Relaxed structures: amorphous SiO2/HfO2 with an oxide layer of 75% Y and 25% Be

Each slab has the added oxide between SiO2 below and HfO2 above. Learned potentials melted, quenched and relaxed it. DFT then relaxed only its middle, for up to 12 steps.

A slab (Be2Hf24O107Si24Y6), relaxed in r2SCAN:
163
Lattice="10.5 0 0 0 10.5 0 0 0 29" pbc="T T F"
O 0.8 4.905 5.322
O 2.121 7.28 5.306
O 3.674 9.359 5.611
O 4.831 1.484 5.715
O 0.813 2.128 5.667
O 10.127 7.461 5.677
O 3.021 3.514 5.782
Si 0.868 6.426 5.889
O 6.137 9.443 5.946
Si 1.425 3.586 6.07
O 0.05 10.174 6.08
Si 4.831 10.38 6.189
Si 3.241 7.932 6.277
Si 4.372 2.923 6.471
O 5.405 4.219 6.455
O 4.287 6.705 6.462
Si 9.913 8.779 6.63
O 6.742 6.724 6.698
Si 0.687 0.964 6.817
Si 6.857 8.357 6.942
O 8.355 8.876 6.86
Si 5.452 5.758 7.069
O 1.055 6.288 7.508
O 2.126 0.716 7.56
O 1.073 3.748 7.645
O 2.691 8.242 7.795
O 4.603 10.493 7.782
O 10.264 1.556 8.041
O 4.023 2.496 8.014
O 0.096 8.623 8.093
Si 3.498 0.993 8.412
Si 1.317 7.613 8.398
O 6.269 8.581 8.428
O 5.309 5.519 8.675
Si 0.381 2.865 8.8
O 9.719 3.722 9.543
O 7.419 4.749 9.782
O 1.363 2.339 9.941
O 1.57 7.28 9.932
O 3.438 0.643 10.012
Si 6.504 8.596 10.017
Si 6.1 5.592 10.059
O 7.798 9.415 10.491
Si 8.626 4.118 10.643
O 6.542 7.066 10.589
O 5.158 9.222 10.64
Si 4.6 0.151 11.098
O 5.777 1.261 11.055
O 5.167 4.976 11.23
O 9.941 8.122 11.157
Si 0.992 7.796 11.334
O 7.953 2.809 11.366
Y 1.33 0.855 11.454
Si 8.928 9.318 11.694
O 9.835 0.131 11.803
O 9.088 5.181 11.764
O 1.845 9.051 11.914
Si 6.753 2.033 12.078
O 1.172 6.606 12.422
O 3.871 10.441 12.499
Be 10.378 5.519 12.593
Si 4.997 4.487 12.747
Be 3.088 9.197 12.839
O 2.066 2.035 13.04
O 5.773 3.043 12.954
O 8.184 8.705 13.007
O 7.399 0.984 13.143
O 3.413 4.363 13.085
O 0.617 4.221 13.165
Si 2.052 3.542 13.466
Y 7.699 6.77 13.715
O 5.792 5.373 13.85
O 9.788 6.263 13.944
O 3.168 8.184 14.05
Hf 1.169 7.285 14.42
Si 7.594 1.354 14.696
O 0.142 8.884 14.774
O 8.231 2.837 14.873
O 1.965 3.71 15.144
Y 9.955 4.392 15.15
O 6.095 1.472 15.317
Y 6.295 3.814 15.577
O 7.947 5.278 15.62
Si 3.674 8.351 15.632
O 8.396 0.402 15.72
O 0.962 5.901 15.748
O 7.843 7.786 15.805
O 4.343 9.803 15.845
Hf 9.247 9.136 16.028
O 1.618 1.374 16.054
O 4.747 7.239 16.167
Si 2.505 2.722 16.269
O 4.11 2.675 16.284
O 2.267 8.037 16.382
Hf 4.94 0.849 16.849
Hf 8.102 6.367 17.305
O 6.761 2.55 17.609
O 6.318 5.098 17.646
O 9.716 5.054 17.648
O 9.664 7.734 17.64
O 9.937 10.357 17.673
Y 1.204 6.464 17.764
O 6.492 10.452 17.841
Hf 1.083 1.089 17.919
O 2.059 3.041 17.865
O 3.202 5.505 17.927
O 3.064 0.352 17.987
Hf 4.924 6.554 18.011
O 10 2.352 18.236
Hf 8.183 1.27 18.251
O 6.863 7.546 18.537
O 4.452 8.201 19.027
O 1.521 8.083 19.249
O 4.617 2.836 19.264
Hf 6.375 3.787 19.326
Hf 9.714 4.035 19.395
Hf 3.119 4.113 19.369
Y 10.071 8.987 19.41
Hf 6.266 9.262 19.432
Hf 2.963 9.488 19.448
O 1.164 0.167 19.848
O 8.062 2.635 19.755
O 1.104 4.946 19.785
O 8.142 5.243 19.819
O 8.125 10.322 19.812
O 4.795 5.334 19.891
O 4.732 10.478 20.011
O 2.925 4.069 21.534
O 6.422 4.07 21.536
O 9.924 4.065 21.538
O 9.923 9.314 21.549
O 2.924 9.317 21.55
O 6.422 9.318 21.55
O 2.924 1.343 21.738
O 6.427 1.343 21.74
O 9.925 1.337 21.742
O 2.923 6.595 21.735
O 6.429 6.595 21.74
O 9.926 6.593 21.736
Hf 1.176 0.228 22.034
Hf 4.675 0.23 22.034
Hf 8.173 0.228 22.036
Hf 1.175 5.48 22.02
Hf 4.675 5.483 22.02
Hf 8.177 5.481 22.023
Hf 2.926 2.819 23.119
Hf 6.425 2.818 23.121
Hf 9.925 2.814 23.122
Hf 2.925 8.062 23.129
Hf 6.427 8.064 23.131
Hf 9.926 8.061 23.129
O 1.177 4.109 23.491
O 4.671 4.111 23.491
O 8.171 4.107 23.493
O 4.675 6.916 23.549
O 1.175 9.356 23.505
O 4.673 9.356 23.505
O 8.17 9.355 23.507
O 1.175 1.671 23.552
O 4.675 1.672 23.55
O 8.175 1.669 23.555
O 1.174 6.915 23.551
O 8.18 6.914 23.554

A slab (Be2Hf24O107Si24Y6), relaxed in r2SCAN:
163
Lattice="10.5 0 0 0 10.5 0 0 0 28" pbc="T T F"
O 8.537 1.519 5.016
O 7.318 6.586 5.118
O 7.627 9.33 5.053
O 9.685 7.836 5.249
O 8.149 4.062 5.291
O 0.241 3.421 5.359
O 1.026 5.926 5.523
Si 7.677 0.293 5.747
Si 9.214 2.897 5.676
O 5.529 4.662 5.663
Si 8.112 7.9 5.683
O 2.837 4.144 5.911
Si 7.079 5.138 5.853
Si 0.442 7.311 6.101
O 6.146 0.677 6.181
Si 1.261 4.443 6.16
O 1.574 8.473 6.367
Si 4.309 4.074 6.589
O 4.557 2.524 6.901
O 8.451 0.153 7.165
O 9.367 2.627 7.273
O 7.882 7.853 7.304
O 7.405 5.312 7.445
Si 5.653 1.527 7.5
O 10.353 6.924 7.552
O 3.285 7.091 7.665
O 0.984 4.418 7.78
Si 2.449 8.462 7.751
Si 8.473 1.536 8.033
O 4.376 4.827 8.024
O 7.002 2.208 8.103
O 3.362 9.729 8.099
Si 7.291 6.694 8.293
O 5.745 7.101 8.441
Si 4.351 6.326 8.6
O 5.31 0.601 8.745
O 1.376 8.546 8.961
Si 0.192 7.481 9.107
Si 0.798 4.623 9.372
Si 4.257 10.094 9.4
O 8.903 1.233 9.557
O 8.035 6.317 9.646
O 0.882 6.184 9.785
O 9.795 4.233 9.96
O 2.127 3.972 10.079
O 3.896 6.083 10.163
O 9.676 8.134 10.218
O 4.833 8.823 10.172
O 3.346 0.499 10.377
O 4.788 3.666 10.674
Si 8.651 5.192 10.664
Si 3.443 4.589 10.829
Si 8.169 1.153 10.992
O 6.804 2.011 11.124
O 7.347 4.455 11.232
O 7.576 10.176 11.286
Si 6.151 3.408 11.528
O 1.097 0.498 11.624
Si 2.679 0.151 11.786
O 9.311 6.094 11.836
Si 9.431 7.718 11.803
Y 4.533 7.617 11.881
O 9.261 1.592 12.111
O 3.052 9.153 12.334
O 3.189 4.894 12.362
O 0.205 8.247 12.618
O 8.116 8.247 12.677
Si 0.195 1.203 12.771
Si 7.207 9.656 12.785
O 3.261 1.078 12.98
O 5.742 3.394 13.124
O 5.731 6.186 13.234
O 5.771 8.986 13.201
O 0.886 2.525 13.387
Y 3.146 3.16 13.836
O 7.4 0.314 13.88
O 0.064 0.079 13.957
Be 5.659 4.814 14.001
Si 0.292 8.953 14.098
Be 0.454 3.801 14.181
O 9.573 4.285 14.44
Y 3.698 9.876 14.486
O 1.769 8.581 14.648
O 1.68 4.531 14.684
Y 6.608 7.236 14.796
Y 6.632 2.084 14.851
O 4.362 4.694 15.005
O 9.624 8.341 15.008
O 6.883 4.671 15.158
Y 2.376 6.439 15.182
O 4.514 1.397 15.251
O 4.37 7.868 15.279
Hf 8.644 4.563 16.042
O 8.256 2.502 16.451
O 8.355 6.582 16.538
O 0.738 6.785 16.728
O 0.448 2.603 16.835
O 3.233 9.944 16.817
O 5.806 2.807 16.941
O 5.819 6.549 16.931
O 8.423 9.944 16.879
Hf 4.736 4.636 16.969
Hf 9.686 8.216 17.024
O 5.698 9.896 17.022
O 0.451 9.951 16.964
Hf 9.681 1.079 17.243
Hf 4.39 1.202 17.322
O 3.271 6.084 17.273
Hf 4.46 8.21 17.335
O 3.322 3.238 17.386
O 8.223 4.58 18.214
Hf 1.618 2.836 18.396
Hf 7.197 6.404 18.428
Hf 1.818 9.909 18.432
Hf 7.147 2.859 18.472
Hf 1.663 6.53 18.475
Hf 7.138 9.885 18.453
O 8.271 8.108 18.605
O 2.89 1.134 18.67
O 8.276 1.194 18.733
O 2.958 8.2 18.676
O 5.724 1.169 18.92
O 0.882 4.682 18.911
O 5.732 4.669 18.87
O 5.764 8.144 18.941
O 0.423 8.165 18.912
O 0.405 1.122 18.951
O 1.665 2.902 20.597
O 6.913 2.907 20.576
O 1.664 6.407 20.6
O 6.911 6.411 20.579
O 1.665 9.909 20.598
O 6.91 9.918 20.575
O 4.383 2.909 20.78
O 9.638 2.904 20.784
O 4.381 6.411 20.777
O 9.638 6.407 20.787
O 4.381 9.91 20.778
O 9.637 9.906 20.782
Hf 0.255 1.155 21.079
Hf 5.5 1.16 21.059
Hf 0.253 4.655 21.082
Hf 5.499 4.66 21.06
Hf 0.254 8.158 21.081
Hf 5.498 8.162 21.058
Hf 2.92 2.906 22.179
Hf 8.161 2.905 22.165
Hf 2.92 6.408 22.179
Hf 8.161 6.408 22.166
Hf 2.92 9.908 22.18
Hf 8.161 9.909 22.164
O 6.868 1.164 22.536
O 6.867 4.662 22.533
O 6.868 8.167 22.529
O 1.625 1.16 22.556
O 4.069 1.157 22.596
O 9.31 1.155 22.598
O 1.623 4.657 22.556
O 4.067 4.66 22.594
O 9.307 4.655 22.597
O 1.624 8.159 22.556
O 4.068 8.158 22.596
O 9.308 8.158 22.599

A slab (Be2Hf24O107Si24Y6), relaxed in r2SCAN:
163
Lattice="10.5 0 0 0 10.5 0 0 0 29" pbc="T T F"
O 0.289 7.352 5.324
O 8.168 8.371 5.323
O 7.539 0.433 5.483
O 8.546 5.795 5.532
O 2.95 8.216 5.529
O 5.524 9.154 5.454
O 7.878 3.098 5.858
Si 9.219 7.242 5.857
Si 7.068 9.426 5.924
O 3.415 0.221 6.185
O 10.325 4.081 6.229
Si 4.06 9.236 6.184
O 9.895 1.526 6.251
Si 1.636 7.568 6.251
Si 8.265 1.59 6.36
O 1.94 2.366 6.378
Si 8.732 4.411 6.351
Si 0.412 2.685 6.794
O 2.099 6.208 7.023
Si 2.875 1.327 7.229
O 1.203 8.597 7.44
O 9.375 7.399 7.475
O 7.112 9.356 7.556
O 4.313 8.902 7.735
O 7.849 1.303 7.938
O 4.19 2.051 7.874
O 8.316 4.594 7.895
Si 10.303 8.498 8.238
O 9.588 9.929 8.188
O 1.874 0.763 8.419
O 0.317 2.795 8.423
O 5.764 4.244 8.424
O 3.12 4.274 8.449
Si 2.657 5.803 8.498
Si 8.041 10.284 8.524
Si 4.426 3.384 8.777
O 3.954 6.67 8.954
Si 7.247 4.486 9.127
Si 0.726 1.472 9.223
Si 4.431 8.186 9.177
O 1.428 5.911 9.562
O 5.951 8.237 9.657
O 7.189 5.93 9.809
O 0.054 8.099 9.76
O 7.568 10.238 10.03
O 4.374 3.093 10.346
O 7.681 3.413 10.274
O 3.602 8.9 10.385
O 0.212 0.725 10.469
Si 0.391 6.708 10.541
Si 6.839 8.989 10.772
O 9.509 5.932 10.86
Si 7.956 6.4 11.176
O 8.032 8.043 11.225
O 3.843 0.772 11.36
O 6.259 1.712 11.562
Si 4.714 2.107 11.573
Si 4.138 9.711 11.698
Si 7.612 2.622 11.751
O 8.815 1.558 11.886
O 1.096 7.049 11.949
O 5.783 9.475 11.915
Si 10.395 1.268 12.073
O 0.774 2.63 12.072
O 7.068 6.014 12.415
O 4.35 2.948 12.913
O 0.342 0.118 13.069
O 7.466 3.482 13.078
O 3.592 9.37 13.14
Si 1.033 6.267 13.385
O 2.215 5.117 13.475
Y 5.744 4.806 13.594
O 10.206 5.363 13.588
Hf 1.14 3.381 13.911
O 2.412 1.902 14.409
Y 1.784 9.56 14.436
Si 3.952 2.438 14.524
O 9.888 2.522 14.46
O 1.434 7.329 14.549
O 4.753 6.473 14.733
Y 5.415 9.758 14.745
O 4.999 1.308 14.863
O 4.054 3.884 15.231
Y 9.012 4.459 15.228
O 6.987 5.085 15.382
O 7.66 0.26 15.596
Y 2.857 5.791 15.695
O 6.714 8.29 15.746
Hf 9.374 1.076 15.797
O 0.868 4.412 15.752
O 3.58 9.237 15.843
O 0.217 10.026 15.951
Hf 6.01 6.558 16.241
O 9.319 2.744 17.078
O 9.274 5.367 17.38
O 4.328 7.022 17.376
O 1.669 2.409 17.465
Y 7.497 9.414 17.512
Hf 0.51 3.952 17.74
O 5.435 10.245 17.734
O 9.202 0.331 17.768
O 2.451 4.973 17.835
O 2.188 10.453 17.831
O 1.706 7.922 17.924
Hf 3.687 9.143 17.864
Hf 0.373 9.518 17.924
O 5.484 4.78 17.993
O 6.958 7.29 18.226
O 9.383 8.221 18.365
Be 3.969 4.169 18.484
Be 6.681 4.117 18.739
O 3.996 2.634 18.912
O 7.086 2.654 18.937
Hf 8.931 6.405 18.969
Hf 2.112 1.505 19.128
Hf 5.509 1.212 19.199
Hf 8.966 1.713 19.189
Hf 2.234 6.498 19.198
Hf 5.377 6.539 19.232
O 0.16 2.777 19.467
O 0.345 5.617 19.517
O 7.323 0.175 19.644
O 3.849 7.868 19.586
O 0.376 0.126 19.66
O 3.809 0.144 19.705
O 7.298 5.234 19.683
O 3.833 5.221 19.76
O 2.062 1.294 21.323
O 5.559 1.291 21.322
O 9.062 1.289 21.322
O 2.055 6.543 21.318
O 5.561 6.54 21.32
O 9.064 6.54 21.32
O 2.06 4.016 21.513
O 5.562 4.014 21.513
O 9.061 4.011 21.509
O 2.062 9.268 21.514
O 5.561 9.264 21.512
O 9.061 9.264 21.511
Hf 0.31 5.134 21.802
Hf 3.811 5.132 21.801
Hf 7.313 5.131 21.802
Hf 0.312 10.384 21.805
Hf 3.812 10.385 21.806
Hf 7.312 10.382 21.804
Hf 2.061 2.549 22.906
Hf 5.561 2.547 22.905
Hf 9.061 2.547 22.904
Hf 2.059 7.797 22.902
Hf 5.561 7.797 22.901
Hf 9.061 7.796 22.903
O 0.311 1.256 23.277
O 3.812 1.257 23.278
O 7.311 1.255 23.274
O 0.309 3.698 23.331
O 3.81 3.699 23.331
O 7.312 3.698 23.332
O 0.31 6.505 23.276
O 3.807 6.507 23.269
O 7.313 6.505 23.272
O 0.31 8.947 23.332
O 3.811 8.947 23.331
O 7.31 8.946 23.331

A slab (Be2Hf24O107Si24Y6), relaxed in r2SCAN:
163
Lattice="10.5 0 0 0 10.5 0 0 0 29" pbc="T T F"
O 8.62 4.161 5.252
O 5.714 4.137 5.444
O 0.747 5.16 5.41
O 2.702 7.331 5.537
O 5.277 7.773 5.724
O 3.892 2.138 5.872
Si 7.195 4.681 5.922
O 7.341 6.293 5.861
O 3.81 9.864 6.049
Si 10.064 4.243 6.072
Si 2.022 5.938 6.127
O 3.202 4.806 6.16
Si 4.367 3.67 6.295
Si 3.845 8.242 6.292
O 0.061 2.708 6.421
O 7.486 8.92 6.51
Si 6.628 7.547 6.578
O 9.301 0.423 6.69
Si 3.911 0.792 6.83
Si 8.727 9.537 7.341
O 9.757 8.275 7.423
Si 9.943 1.676 7.545
O 7.202 4.192 7.46
O 9.688 4.899 7.523
O 1.394 6.51 7.509
O 2.667 0.768 7.841
O 5.21 1.019 7.826
O 4.679 3.568 7.884
O 3.847 7.892 7.896
O 6.277 7.185 8.145
Si 0.535 7.675 8.23
Si 8.517 4.153 8.38
O 8.979 2.593 8.497
O 1.433 8.998 8.474
O 0.371 0.977 8.676
Si 5.148 2.332 8.813
O 8.257 10.079 8.792
Si 1.675 0.043 8.878
Si 4.896 7.31 9.002
O 6.487 2.762 9.626
O 8.33 5.108 9.622
O 10.473 7.1 9.626
O 4.138 6.086 9.798
O 4.099 1.912 9.986
O 5.422 8.162 10.314
O 2.231 0.13 10.377
Si 8.442 10.21 10.372
O 7.835 8.814 10.928
O 9.982 10.09 10.899
O 7.862 1.066 10.982
O 1.796 5.82 11.035
Si 0.414 6.62 11.091
Si 3.406 1.016 11.157
Si 6.989 2.439 11.159
Si 8.238 5.211 11.206
Si 3.424 5.824 11.277
Si 6.614 7.881 11.372
O 7.041 6.292 11.529
O 7.936 3.703 11.699
O 9.668 5.796 11.752
O 3.794 4.482 12.036
O 0.733 7.97 11.979
O 4.195 10.369 11.971
O 5.815 2.301 12.191
O 2.699 1.984 12.264
Si 10.455 9.397 12.266
O 3.835 6.992 12.357
Be 3.04 3.397 12.8
O 6.448 8.289 12.96
Y 2.979 8.901 13.056
O 1.062 10.167 13.121
O 9.182 9.077 13.252
O 7.18 0.286 13.744
Si 7.557 9.266 13.755
Y 5.483 1.53 14.096
Y 5.031 6.098 14.241
O 2.528 3.385 14.288
O 3.582 0.177 14.548
Y 1.605 1.402 14.488
O 5.135 3.973 14.585
O 4.221 8.195 14.942
O 1.507 8.006 15.061
O 7.804 8.566 15.168
Y 10.121 8.884 15.476
O 10.357 0.552 15.607
O 3.4 5.737 15.71
Si 4.269 9.665 15.654
Hf 3.734 3.678 15.94
Be 7.722 7.277 15.976
O 6.417 6.47 16.12
O 5.696 10.205 16.073
O 5.116 2.171 16.393
O 2.393 1.979 16.534
O 9.149 7.083 16.538
Hf 2.661 7.388 16.569
O 3.12 9.477 16.805
Hf 6.245 1.104 17.63
Y 9.587 1.11 17.599
O 7.834 2.417 17.555
O 4.544 4.507 17.767
O 0.727 4.69 17.755
O 7.919 10.207 17.832
Hf 2.654 0.696 18.02
Hf 5.911 6.056 18.042
O 1.165 7.473 17.97
O 0.861 10.298 18.048
O 7.924 5.186 18.129
Hf 9.843 6.094 18.131
O 4.198 7.395 18.128
O 4.562 0.215 18.467
O 6.48 7.711 19.086
O 2.654 2.33 19.248
O 6.059 2.387 19.316
O 9.827 2.526 19.257
Hf 7.923 3.538 19.288
O 9.529 7.679 19.378
Hf 4.659 8.938 19.444
Hf 4.375 3.57 19.538
Hf 0.988 3.729 19.46
Hf 0.748 8.883 19.465
Hf 7.974 9.036 19.488
O 2.691 9.655 19.838
O 6.053 4.913 19.901
O 2.72 4.812 20.007
O 9.799 4.966 19.962
O 6.287 10.061 20.044
O 9.694 10.142 19.985
O 0.955 3.664 21.596
O 4.453 3.669 21.594
O 7.962 3.664 21.596
O 0.958 8.913 21.604
O 4.457 8.918 21.602
O 7.966 8.913 21.605
O 0.954 0.941 21.799
O 4.455 0.943 21.794
O 7.958 0.94 21.798
O 0.956 6.192 21.797
O 4.458 6.196 21.789
O 7.959 6.192 21.794
Hf 2.707 5.081 22.078
Hf 6.207 5.082 22.077
Hf 9.708 5.079 22.082
Hf 2.704 10.33 22.087
Hf 6.206 10.33 22.086
Hf 9.707 10.327 22.09
Hf 0.955 2.419 23.184
Hf 4.455 2.419 23.178
Hf 7.956 2.416 23.182
Hf 0.958 7.664 23.189
Hf 4.459 7.665 23.184
Hf 7.96 7.663 23.188
O 6.204 3.713 23.548
O 2.706 1.273 23.609
O 6.204 1.273 23.607
O 9.704 1.271 23.612
O 2.704 3.714 23.553
O 9.705 3.712 23.558
O 2.711 6.519 23.606
O 6.208 6.519 23.605
O 9.707 6.517 23.61
O 2.706 8.961 23.56
O 6.209 8.961 23.558
O 9.711 8.96 23.567

A slab (Be2Hf24O107Si24Y6), relaxed in r2SCAN:
163
Lattice="10.5 0 0 0 10.5 0 0 0 29" pbc="T T F"
O 6.755 5.609 5.397
O 3.919 6.022 5.387
O 9.316 6.219 5.404
O 10.026 8.776 5.403
O 8.464 3.611 5.571
O 1.366 6.71 5.57
O 8.96 0.891 5.786
Si 8.218 5.173 5.97
Si 10.4 7.28 5.971
O 2.693 2.35 6.084
O 5.055 3.831 6.138
Si 5.292 5.45 6.07
O 0.951 0.298 6.251
Si 9.948 10.167 6.254
Si 2.692 6.386 6.421
Si 8.991 2.382 6.49
O 4.995 1.237 6.778
Si 1.38 1.749 6.849
Si 4.161 2.634 6.756
O 0.071 2.704 6.763
O 3.12 7.67 7.315
O 5.401 6.365 7.437
O 5.299 9.043 7.39
O 2.547 5.173 7.514
O 8.339 5.241 7.589
O 10.437 7.407 7.602
O 8.08 2.36 7.844
O 9.418 9.768 7.752
Si 5.199 0.071 7.904
Si 4.609 7.704 7.972
O 3.86 3.095 8.278
O 1.715 1.569 8.413
O 6.625 0.3 8.612
Si 9.597 8.398 8.602
Si 3.162 4.442 8.842
O 3.906 0.121 8.883
O 8.208 7.57 8.871
Si 8.342 5.941 9.03
Si 7.742 1.405 9.155
Si 2.599 0.847 9.554
O 4.918 7.607 9.556
O 4.295 5.141 9.754
O 6.902 5.65 9.777
O 9.114 0.721 9.857
O 1.931 4.191 9.855
O 9.525 5.514 10.021
O 10.26 8.708 10.007
Si 5.434 6.192 10.237
O 1.395 10.481 10.248
O 7.109 2.387 10.272
Si 10.29 10.308 10.555
O 3.139 1.786 10.745
Si 1.819 4.73 11.384
Si 9.466 5.124 11.619
O 2.149 6.273 11.558
Si 7.142 2.966 11.812
O 5.434 6.444 11.838
O 8.245 4.164 11.938
O 0.346 4.332 11.931
O 4.143 9.396 12.11
O 10.076 9.941 12.083
Si 2.593 2.104 12.241
Y 0.788 7.854 12.239
O 5.762 3.564 12.354
O 2.832 3.785 12.362
O 1.072 1.823 12.548
O 9.551 6.428 12.569
O 7.692 1.752 12.719
Y 5.797 8.401 13.013
O 3.459 1.217 13.306
Y 4.604 4.952 13.368
Si 3.423 10.076 13.369
O 1.901 9.484 13.588
O 7.227 9.896 13.652
Y 0.081 0.507 13.929
Si 7.339 0.948 14.103
O 1.32 6.963 14.157
O 5.162 6.88 14.596
O 4.327 9.524 14.618
Y 10.272 5.727 14.847
Be 1.264 8.426 14.803
O 10.216 8.906 14.816
O 6.103 1.661 14.856
O 8.739 1.287 15.006
O 3.889 3.626 15.319
O 8.349 6.647 15.446
O 0.293 3.657 15.594
O 1.437 1.034 15.673
O 7.417 4.04 15.717
Hf 2.089 2.825 16.011
Hf 4.256 8.044 15.955
O 2.179 8.4 16.115
Hf 8.672 8.56 16.113
Hf 5.679 2.997 16.281
O 7.087 9.662 16.288
Hf 8.909 2.734 16.547
O 0.609 6.323 16.993
Hf 7.503 5.679 17.065
O 3.418 6.489 17.08
Si 1.93 7.2 17.296
O 7.211 1.986 17.37
O 4.726 1.605 17.453
O 5.66 4.919 17.524
O 9.971 9.185 17.483
O 4.824 9.043 17.561
O 9.048 4.613 17.692
Hf 6.311 0.147 17.828
Y 0.955 0.234 17.798
O 9.859 1.777 17.934
O 2.232 2.475 17.903
O 8.023 7.458 17.881
O 2.046 8.098 18.628
O 2.118 5.188 18.893
Hf 0.142 5.207 18.988
Hf 4.079 5.35 19.005
O 7.537 9.967 19.135
O 2.551 0.105 19.216
Hf 3.702 1.779 19.206
Hf 9.087 8.809 19.269
Hf 3.741 8.937 19.324
O 5.019 0.139 19.648
Be 9.804 1.831 19.58
O 10.223 0.112 19.74
O 4.668 3.538 19.663
O 10.176 7.012 19.712
O 4.755 7.1 19.669
O 10.374 3.381 19.773
O 3.78 1.798 21.357
O 9.03 1.803 21.355
O 3.784 5.298 21.358
O 9.033 5.304 21.356
O 3.786 8.803 21.36
O 9.037 8.796 21.358
O 1.055 1.797 21.551
O 6.304 1.799 21.554
O 1.059 5.298 21.553
O 6.308 5.299 21.552
O 1.064 8.797 21.551
O 6.311 8.796 21.553
Hf 5.192 0.047 21.842
Hf 10.444 0.046 21.838
Hf 5.19 3.549 21.841
Hf 10.441 3.548 21.838
Hf 5.194 7.048 21.842
Hf 10.443 7.049 21.842
Hf 2.526 1.796 22.94
Hf 7.775 1.798 22.939
Hf 2.526 5.296 22.941
Hf 7.778 5.298 22.941
Hf 2.53 8.797 22.943
Hf 7.78 8.797 22.942
O 3.821 0.049 23.315
O 9.07 0.05 23.306
O 3.817 3.547 23.31
O 9.068 3.551 23.307
O 3.821 7.045 23.311
O 9.072 7.048 23.313
O 1.379 0.046 23.367
O 6.63 0.047 23.368
O 1.377 3.546 23.367
O 6.628 3.55 23.368
O 1.38 7.048 23.371
O 6.631 7.048 23.37

A slab (Be2Hf24O107Si24Y6), relaxed in r2SCAN:
163
Lattice="10.5 0 0 0 10.5 0 0 0 29" pbc="T T F"
O 10.09 9.16 5.316
O 9.346 1.275 5.4
O 10.116 6.56 5.386
O 9.196 4.045 5.532
O 2.081 8.043 5.626
Si 0.441 7.893 5.898
O 7.469 5.895 6.066
Si 9.2 10.285 6.092
Si 9.087 5.543 6.177
O 4.703 9.292 6.216
O 7.614 9.796 6.189
Si 9.341 2.633 6.321
O 5.853 1.203 6.382
O 4.55 5.86 6.373
Si 3.198 8.731 6.698
Si 6.062 10.117 6.728
O 5.995 3.833 6.843
Si 6.083 5.442 6.84
O 0.166 2.857 7.223
Si 6.465 2.39 7.325
O 8.076 2.392 7.301
O 2.293 9.936 7.292
O 0.282 7.858 7.539
O 10.027 10.475 7.497
O 1.754 5.787 7.641
Si 3.392 6.002 7.574
O 9.614 5.577 7.754
O 3.493 7.612 7.851
Si 1.002 10.329 8.192
O 6.267 6.156 8.283
Si 0.398 6.431 8.35
O 6.15 9.936 8.344
O 3.85 4.76 8.544
O 1.461 1.271 8.773
O 6.029 2.026 8.843
Si 0.568 2.601 8.765
O 1.375 3.856 9.351
Si 6.313 0.58 9.517
O 9.721 2.335 9.591
O 0.852 9.43 9.576
Si 2.921 4.127 9.739
Si 6.477 6.173 9.927
O 0.258 6.49 9.919
O 3.516 2.681 10.059
O 8.065 6.432 10.24
O 7.73 0.728 10.267
O 5.005 0.412 10.439
O 5.609 7.409 10.476
Si 9.023 1.565 10.837
O 6.045 4.859 10.865
Si 9.494 6.684 10.928
O 2.908 5.194 10.962
Si 4.133 1.607 11.075
Si 0.246 9.5 11.067
O 10.036 0.387 11.376
O 9.71 8.257 11.408
Si 5.398 8.287 11.83
O 3.873 8.827 11.809
O 2.943 0.842 11.851
O 5.157 2.512 11.944
O 8.897 2.627 12.001
O 6.564 9.33 12.134
Si 5.589 4.038 12.204
O 1.372 9.225 12.248
O 9.798 5.883 12.276
Si 2.888 9.872 12.545
Si 2.714 5.022 12.581
O 1.681 3.865 12.902
O 4.315 4.737 13.031
O 5.554 7.32 13.168
Y 10.137 3.606 13.436
O 6.677 3.914 13.4
O 2.441 6.357 13.48
Y 0.335 7.325 13.632
Y 7.339 8.632 14.011
O 3.132 10.027 14.094
O 7.715 1.549 14.316
O 9.505 8.842 14.441
Si 6.658 2.713 14.572
Y 4.574 6.393 14.743
O 9.862 5.534 14.795
O 5.233 2.088 14.984
O 10.335 2.378 15.279
Be 3.714 9.543 15.374
Y 9.099 0.528 15.515
O 6.876 6.854 15.48
O 3.613 8.02 15.696
O 7.212 3.732 15.79
Hf 8.306 5.552 15.896
O 7.067 9.621 15.897
Be 4.968 1.141 16.158
O 4.327 10.299 16.616
O 8.981 7.08 17.249
Y 0.261 3.065 17.33
O 8.575 1.804 17.38
O 2.175 1.912 17.462
O 5.37 1.95 17.502
O 2.091 4.484 17.463
O 1.706 7.166 17.496
Hf 7.252 8.389 17.451
O 9.123 9.705 17.498
O 8.796 4.482 17.561
O 5.31 4.597 17.607
O 1.714 9.674 17.602
O 5.373 7.646 17.694
Hf 3.418 8.369 17.721
Hf 7.084 3.157 17.91
Hf 3.634 3.233 18.003
Hf 0.142 8.392 18.004
Hf 1.894 0.623 19.013
Hf 8.851 0.579 19.03
O 0.102 1.609 19.028
Hf 1.816 5.742 19.035
Hf 5.325 0.568 19.106
Hf 8.927 5.771 19.146
Hf 5.399 6.005 19.073
O 7.248 6.921 19.139
O 6.981 9.677 19.12
O 3.547 6.921 19.21
O 7.063 1.709 19.403
O 3.679 1.753 19.449
O 0.057 6.973 19.413
O 3.717 9.682 19.405
O 0.139 4.438 19.477
O 7.133 4.412 19.533
O 3.568 4.439 19.587
O 0.076 9.65 19.593
O 1.858 0.313 21.182
O 5.369 0.308 21.186
O 8.869 0.312 21.184
O 1.853 5.561 21.179
O 5.368 5.557 21.181
O 8.857 5.563 21.182
O 1.858 3.037 21.373
O 5.361 3.031 21.37
O 8.858 3.036 21.375
O 1.863 8.287 21.369
O 5.366 8.284 21.374
O 8.864 8.285 21.379
Hf 0.107 4.155 21.663
Hf 3.61 4.15 21.66
Hf 7.11 4.154 21.665
Hf 0.114 9.407 21.666
Hf 3.614 9.403 21.666
Hf 7.117 9.403 21.668
Hf 1.859 1.57 22.764
Hf 5.362 1.569 22.765
Hf 8.861 1.569 22.765
Hf 1.86 6.82 22.759
Hf 5.363 6.817 22.762
Hf 8.863 6.817 22.767
O 0.114 0.279 23.14
O 3.611 0.278 23.133
O 7.118 0.279 23.137
O 0.108 5.529 23.135
O 3.611 5.528 23.125
O 7.112 5.528 23.138
O 0.109 2.721 23.192
O 3.61 2.719 23.19
O 7.107 2.72 23.194
O 0.117 7.97 23.192
O 3.611 7.967 23.191
O 7.111 7.969 23.196
